Relaxed surfaces of HoMn6Ge6 (P6/mmm)

Miller indices refer to the conventional cell with roughly a = 5.2 Å, c = 8.2 Å. A slab's termination, or an adsorbate's site, needn't be the most stable one. Unless it was free, the lattice is the bulk crystal's, which may come from another functional.

A (0001) slab (12 Ge, 2 Ho and 12 Mn atoms, net moment 1.6 μB), relaxed in RPBE with the first 13 atoms held:
26
Lattice="5.2293 0 0 -2.6147 4.5287 0 0 0 30.4508" pbc="T T F"
Ge 2.615 1.51 6.328
Ge 0 3.019 6.328
Ge 0 0 7.717
Mn 2.615 0 8.445
Mn -1.307 2.264 8.445
Mn 1.307 2.264 8.445
Ho 0 0 10.517
Ge 2.615 1.51 10.517
Ge 0 3.019 10.517
Mn 2.615 0 12.57
Mn -1.307 2.264 12.57
Mn 1.307 2.264 12.57
Ge 0 0 13.338
Ge 2.615 1.51 14.621
Ge 0 3.019 14.621
Ge 0 0 15.894
Mn 2.615 0 16.664
Mn -1.307 2.264 16.664
Mn 1.307 2.264 16.664
Ho 0 0 18.699
Ge 2.615 1.51 18.709
Ge 0 3.019 18.709
Mn 2.615 0 20.809
Mn -1.307 2.264 20.809
Mn 1.307 2.264 20.809
Ge 0 0 21.572

A (0001) slab (12 Ge, 2 Ho and 12 Mn atoms, net moment 1.6 μB), relaxed in RPBE with the first 13 atoms held:
26
Lattice="5.2293 0 0 -2.6147 4.5287 0 0 0 30.4508" pbc="T T F"
Ge 0 0 6.386
Mn 2.615 0 7.148
Mn -1.307 2.264 7.148
Mn 1.307 2.264 7.148
Ge 2.615 1.51 9.249
Ge 0 3.019 9.249
Ho 0 0 9.259
Mn 2.615 0 11.294
Mn -1.307 2.264 11.294
Mn 1.307 2.264 11.294
Ge 0 0 12.062
Ge 2.615 1.51 13.338
Ge 0 3.019 13.338
Ge 0 0 14.598
Mn 2.615 0 15.396
Mn -1.307 2.264 15.396
Mn 1.307 2.264 15.396
Ho 0 0 17.381
Ge 2.615 1.51 17.462
Ge 0 3.019 17.462
Mn 2.615 0 19.524
Mn -1.307 2.264 19.524
Mn 1.307 2.264 19.524
Ge 0 0 20.192
Ge 2.615 1.51 21.635
Ge 0 3.019 21.635

A (0001) slab with N added as an adsorbate (36 Ge, 6 Ho, 36 Mn and 1 N atoms, net moment 2.4 μB), relaxed in RPBE with the first 39 atoms held:
79
Lattice="0 9.0575 0 -7.844 4.5287 0 0 0 30.4508" pbc="T T F"
Ge -2.615 1.51 6.328
Ge -5.229 3.019 6.328
Ge 0 3.019 6.328
Ge -5.229 6.038 6.328
Ge 0 6.038 6.328
Ge -2.615 7.548 6.328
Ge 0 0 7.717
Ge -2.615 4.529 7.717
Ge -5.229 9.057 7.717
Mn -3.922 2.264 8.445
Mn -1.307 2.264 8.445
Mn -5.229 4.529 8.445
Mn 0 4.529 8.445
Mn -6.537 6.793 8.445
Mn -3.922 6.793 8.445
Mn -1.307 6.793 8.445
Mn -2.615 9.057 8.445
Mn -6.537 11.322 8.445
Ho 0 0 10.517
Ge -2.615 1.51 10.517
Ge -5.229 3.019 10.517
Ge 0 3.019 10.517
Ho -2.615 4.529 10.517
Ge -5.229 6.038 10.517
Ge 0 6.038 10.517
Ge -2.615 7.548 10.517
Ho -5.229 9.057 10.517
Mn -3.922 2.264 12.57
Mn -1.307 2.264 12.57
Mn -5.229 4.529 12.57
Mn 0 4.529 12.57
Mn -6.537 6.793 12.57
Mn -3.922 6.793 12.57
Mn -1.307 6.793 12.57
Mn -2.615 9.057 12.57
Mn -6.537 11.322 12.57
Ge 0 0 13.338
Ge -2.615 4.529 13.338
Ge -5.229 9.057 13.338
Ge -2.615 1.51 14.616
Ge -5.233 3.021 14.621
Ge -5.229 6.038 14.62
Ge 0 6.038 14.62
Ge -2.615 7.543 14.621
Ge -7.84 7.55 14.621
Ge 0 0 15.895
Ge -2.615 4.528 15.895
Ge -5.229 9.058 15.895
Mn -3.923 2.265 16.654
Mn -1.306 2.265 16.654
Mn -5.229 4.53 16.67
Mn -0.001 4.53 16.67
Mn -6.536 6.792 16.67
Mn -3.924 6.793 16.67
Mn -1.306 6.793 16.67
Mn -2.615 9.056 16.654
Mn -6.538 11.321 16.67
Ho -0.003 0.002 18.706
Ge -2.615 1.51 18.675
Ge -5.223 3.016 18.709
Ge -0.006 3.016 18.709
Ho -2.615 4.525 18.706
Ge -5.229 6.038 18.727
Ge 0 6.038 18.727
Ge -2.615 7.555 18.709
Ho -5.226 9.059 18.706
Mn -3.898 2.251 20.796
Mn -1.331 2.251 20.796
Mn -5.161 4.506 20.821
Mn -0.069 4.506 20.821
Mn -6.591 6.745 20.821
Mn -3.937 6.864 20.821
Mn -1.293 6.864 20.821
Mn -2.615 9.085 20.796
Mn -6.483 11.274 20.821
Ge -7.663 4.424 21.575
Ge -2.615 4.738 21.575
Ge -5.41 8.953 21.575
N -2.615 1.51 21.841

A (0001) slab with O added as an adsorbate (36 Ge, 6 Ho, 36 Mn and 1 O atoms, net moment 2.5 μB), relaxed in RPBE with the first 39 atoms held:
79
Lattice="0 9.0575 0 -7.844 4.5287 0 0 0 30.4508" pbc="T T F"
Ge -2.615 1.51 6.328
Ge -5.229 3.019 6.328
Ge 0 3.019 6.328
Ge -5.229 6.038 6.328
Ge 0 6.038 6.328
Ge -2.615 7.548 6.328
Ge 0 0 7.717
Ge -2.615 4.529 7.717
Ge -5.229 9.057 7.717
Mn -3.922 2.264 8.445
Mn -1.307 2.264 8.445
Mn -5.229 4.529 8.445
Mn 0 4.529 8.445
Mn -6.537 6.793 8.445
Mn -3.922 6.793 8.445
Mn -1.307 6.793 8.445
Mn -2.615 9.057 8.445
Mn -6.537 11.322 8.445
Ho 0 0 10.517
Ge -2.615 1.51 10.517
Ge -5.229 3.019 10.517
Ge 0 3.019 10.517
Ho -2.615 4.529 10.517
Ge -5.229 6.038 10.517
Ge 0 6.038 10.517
Ge -2.615 7.548 10.517
Ho -5.229 9.057 10.517
Mn -3.922 2.264 12.57
Mn -1.307 2.264 12.57
Mn -5.229 4.529 12.57
Mn 0 4.529 12.57
Mn -6.537 6.793 12.57
Mn -3.922 6.793 12.57
Mn -1.307 6.793 12.57
Mn -2.615 9.057 12.57
Mn -6.537 11.322 12.57
Ge 0 0 13.338
Ge -2.615 4.529 13.338
Ge -5.229 9.057 13.338
Ge -2.615 1.51 14.614
Ge -5.236 3.023 14.619
Ge -5.229 6.038 14.621
Ge 0 6.038 14.621
Ge -2.615 7.54 14.619
Ge -7.837 7.552 14.619
Ge 0 0 15.896
Ge -2.615 4.529 15.896
Ge -5.229 9.058 15.896
Mn -3.923 2.265 16.65
Mn -1.306 2.265 16.65
Mn -5.227 4.532 16.67
Mn -0.002 4.532 16.67
Mn -6.535 6.79 16.67
Mn -3.926 6.794 16.67
Mn -1.304 6.794 16.67
Mn -2.615 9.056 16.65
Mn -6.538 11.318 16.67
Ho -0.004 0.003 18.71
Ge -2.615 1.51 18.664
Ge -5.221 3.014 18.706
Ge -0.008 3.014 18.706
Ho -2.615 4.524 18.71
Ge -5.229 6.038 18.729
Ge 0 6.038 18.729
Ge -2.615 7.557 18.706
Ho -5.225 9.06 18.71
Mn -3.893 2.248 20.771
Mn -1.336 2.248 20.771
Mn -5.159 4.499 20.815
Mn -0.07 4.499 20.815
Mn -6.598 6.747 20.815
Mn -3.931 6.869 20.815
Mn -1.298 6.869 20.815
Mn -2.615 9.091 20.771
Mn -6.476 11.276 20.815
Ge -7.668 4.427 21.577
Ge -2.615 4.732 21.577
Ge -5.405 8.956 21.577
O -2.615 1.51 21.912

A (0001) slab (36 Ge, 6 Ho and 36 Mn atoms, net moment 5.1 μB), relaxed in RPBE with the first 39 atoms held:
78
Lattice="0 9.0575 0 -7.844 4.5287 0 0 0 30.4508" pbc="T T F"
Ge -2.615 1.51 6.328
Ge -5.229 3.019 6.328
Ge 0 3.019 6.328
Ge -5.229 6.038 6.328
Ge 0 6.038 6.328
Ge -2.615 7.548 6.328
Ge 0 0 7.717
Ge -2.615 4.529 7.717
Ge -5.229 9.057 7.717
Mn -3.922 2.264 8.445
Mn -1.307 2.264 8.445
Mn -5.229 4.529 8.445
Mn 0 4.529 8.445
Mn -6.537 6.793 8.445
Mn -3.922 6.793 8.445
Mn -1.307 6.793 8.445
Mn -2.615 9.057 8.445
Mn -6.537 11.322 8.445
Ho 0 0 10.517
Ge -2.615 1.51 10.517
Ge -5.229 3.019 10.517
Ge 0 3.019 10.517
Ho -2.615 4.529 10.517
Ge -5.229 6.038 10.517
Ge 0 6.038 10.517
Ge -2.615 7.548 10.517
Ho -5.229 9.057 10.517
Mn -3.922 2.264 12.57
Mn -1.307 2.264 12.57
Mn -5.229 4.529 12.57
Mn 0 4.529 12.57
Mn -6.537 6.793 12.57
Mn -3.922 6.793 12.57
Mn -1.307 6.793 12.57
Mn -2.615 9.057 12.57
Mn -6.537 11.322 12.57
Ge 0 0 13.338
Ge -2.615 4.529 13.338
Ge -5.229 9.057 13.338
Ge -2.615 1.51 14.623
Ge -5.23 3.019 14.622
Ge 0.001 3.019 14.622
Ge -5.229 6.038 14.622
Ge 0 6.038 14.622
Ge -2.615 7.547 14.622
Ge -7.842 4.527 15.897
Ge -2.615 4.532 15.897
Ge -5.232 9.056 15.897
Mn -3.922 2.264 16.666
Mn -1.307 2.264 16.666
Mn -5.229 4.529 16.666
Mn -0.001 4.529 16.666
Mn -6.537 6.792 16.666
Mn -3.922 6.794 16.666
Mn -1.307 6.794 16.666
Mn -2.615 9.057 16.666
Mn -6.536 11.321 16.666
Ho 0 0 18.706
Ge -2.615 1.51 18.709
Ge -5.23 3.019 18.71
Ge 0 3.019 18.71
Ho -2.615 4.529 18.706
Ge -5.229 6.038 18.712
Ge 0 6.038 18.712
Ge -2.615 7.548 18.71
Ho -5.229 9.057 18.706
Mn -3.922 2.264 20.81
Mn -1.307 2.264 20.81
Mn -5.23 4.529 20.811
Mn -6.536 6.794 20.811
Mn -3.921 6.792 20.811
Mn -1.308 6.792 20.811
Mn -7.843 9.057 20.811
Mn -2.615 9.058 20.81
Mn -6.537 11.323 20.811
Ge 0 0 21.583
Ge -2.615 4.529 21.583
Ge -5.229 9.057 21.583
